Relaxed surfaces of SrPt5Si2 (Immm)

Miller indices refer to the conventional cell with roughly a = 4.0 Å, b = 7.0 Å, c = 10.0 Å. A slab's termination, or an adsorbate's site, needn't be the most stable one. Unless it was free, the lattice is the bulk crystal's, which may come from another functional.

A (100) slab (25 Pt, 10 Si and 5 Sr atoms), relaxed in RPBE:
40
Lattice="7.1071 0 0 0 10.0236 0 0 0 23.3936" pbc="T T F"
Sr 0 0 7.493
Si 3.554 2.41 7.631
Si 3.554 7.614 7.631
Pt 3.554 0 7.751
Pt 1.542 3.635 7.867
Pt 5.565 3.635 7.867
Pt 1.542 6.389 7.867
Pt 5.565 6.389 7.867
Si 0 2.633 9.534
Si 0 7.391 9.534
Pt 2.116 1.483 9.616
Pt 4.992 1.483 9.616
Pt 2.116 8.541 9.616
Pt 4.992 8.541 9.616
Sr 3.554 5.012 9.786
Pt 0 5.012 9.95
Sr 0 0 11.697
Pt 3.554 0 11.697
Si 3.554 2.345 11.697
Pt 1.367 3.259 11.697
Pt 5.74 3.259 11.697
Pt 1.367 6.764 11.697
Pt 5.74 6.764 11.697
Si 3.554 7.679 11.697
Pt 0 5.012 13.444
Sr 3.554 5.012 13.608
Pt 2.116 1.483 13.778
Pt 4.992 1.483 13.778
Pt 2.116 8.541 13.778
Pt 4.992 8.541 13.778
Si 0 2.633 13.86
Si 0 7.391 13.86
Pt 1.542 3.635 15.527
Pt 5.565 3.635 15.527
Pt 1.542 6.389 15.527
Pt 5.565 6.389 15.527
Pt 3.554 0 15.643
Si 3.554 2.41 15.762
Si 3.554 7.614 15.762
Sr 0 0 15.9

A (100) slab with CO added as an adsorbate (1 C, 1 O, 25 Pt, 10 Si and 5 Sr atoms), relaxed in RPBE with the first 24 atoms held:
42
Lattice="7.1071 0 0 0 10.0236 0 0 0 23.3936" pbc="T T F"
Sr 0 0 6.243
Si 3.554 2.41 6.381
Si 3.554 7.614 6.381
Pt 3.554 0 6.501
Pt 1.542 3.635 6.617
Pt 5.565 3.635 6.617
Pt 1.542 6.389 6.617
Pt 5.565 6.389 6.617
Si 0 2.633 8.284
Si 0 7.391 8.284
Pt 2.116 1.483 8.366
Pt 4.992 1.483 8.366
Pt 2.116 8.541 8.366
Pt 4.992 8.541 8.366
Sr 3.554 5.012 8.536
Pt 0 5.012 8.7
Sr 0 0 10.447
Pt 3.554 0 10.447
Si 3.554 2.345 10.447
Pt 1.367 3.259 10.447
Pt 5.74 3.259 10.447
Pt 1.367 6.764 10.447
Pt 5.74 6.764 10.447
Si 3.554 7.679 10.447
Pt -0.001 5.012 12.178
Sr 3.554 5.012 12.308
Pt 2.118 1.429 12.542
Pt 4.989 1.43 12.543
Pt 2.119 8.593 12.542
Pt 4.989 8.593 12.543
Si 0 2.604 12.589
Si 0 7.419 12.589
Pt 1.532 3.641 14.231
Pt 5.576 3.642 14.231
Pt 1.531 6.382 14.232
Pt 5.576 6.381 14.232
Si 3.554 2.464 14.372
Si 3.553 7.558 14.374
Sr 0.002 0 14.66
Pt 3.561 -0.001 14.673
C 3.555 0.001 16.538
O 3.553 0.003 17.705

A (100) slab with CO added as an adsorbate (1 C, 1 O, 25 Pt, 10 Si and 5 Sr atoms), relaxed in RPBE with the first 24 atoms held:
42
Lattice="7.1071 0 0 0 10.0236 0 0 0 23.3936" pbc="T T F"
Sr 0 0 6.243
Si 3.554 2.41 6.381
Si 3.554 7.614 6.381
Pt 3.554 0 6.501
Pt 1.542 3.635 6.617
Pt 5.565 3.635 6.617
Pt 1.542 6.389 6.617
Pt 5.565 6.389 6.617
Si 0 2.633 8.284
Si 0 7.391 8.284
Pt 2.116 1.483 8.366
Pt 4.992 1.483 8.366
Pt 2.116 8.541 8.366
Pt 4.992 8.541 8.366
Sr 3.554 5.012 8.536
Pt 0 5.012 8.7
Sr 0 0 10.447
Pt 3.554 0 10.447
Si 3.554 2.345 10.447
Pt 1.367 3.259 10.447
Pt 5.74 3.259 10.447
Pt 1.367 6.764 10.447
Pt 5.74 6.764 10.447
Si 3.554 7.679 10.447
Pt 7.054 5.012 12.194
Sr 3.494 5.012 12.369
Pt 2.18 1.506 12.507
Pt 2.179 8.518 12.507
Pt 5.041 1.523 12.603
Si 0.052 2.624 12.568
Si 0.05 7.399 12.569
Pt 5.04 8.503 12.601
Pt 1.464 3.634 14.29
Pt 5.482 3.632 14.345
Pt 1.464 6.39 14.29
Pt 5.48 6.394 14.345
Pt 3.565 0.001 14.412
Si 3.445 2.385 14.571
Si 3.444 7.641 14.571
Sr 0.117 10.022 14.668
C 5.438 5.012 15.86
O 5.457 5.013 17.04
